Relaxed structures from a DFT study of gaseous SiS2; name: silicon disulfide

They can include metastable forms and fragments. An ion may have rearranged or come apart. Learned potentials proposed many of the starting structures.

The neutral form of SiS2 (2 S and 1 Si atoms, singlet), relaxed in ωB97X-D3(BJ):
3
pbc="F F F"
Si 0 0 0
S -1.127 -1.499 -0.348
S 1.127 1.499 0.348

The cation of SiS2 (2 S and 1 Si atoms, charge +1, doublet), relaxed in ωB97X-D3(BJ):
3
pbc="F F F"
Si -0.019 -0.023 -0.005
S -1.142 -1.508 -0.351
S 1.161 1.531 0.356

The anion of SiS2 (2 S and 1 Si atoms, charge -1, doublet), relaxed in ωB97X-D3(BJ):
3
pbc="F F F"
Si -0.061 0.164 -0.491
S -1.055 -1.525 -0.101
S 1.117 1.361 0.592
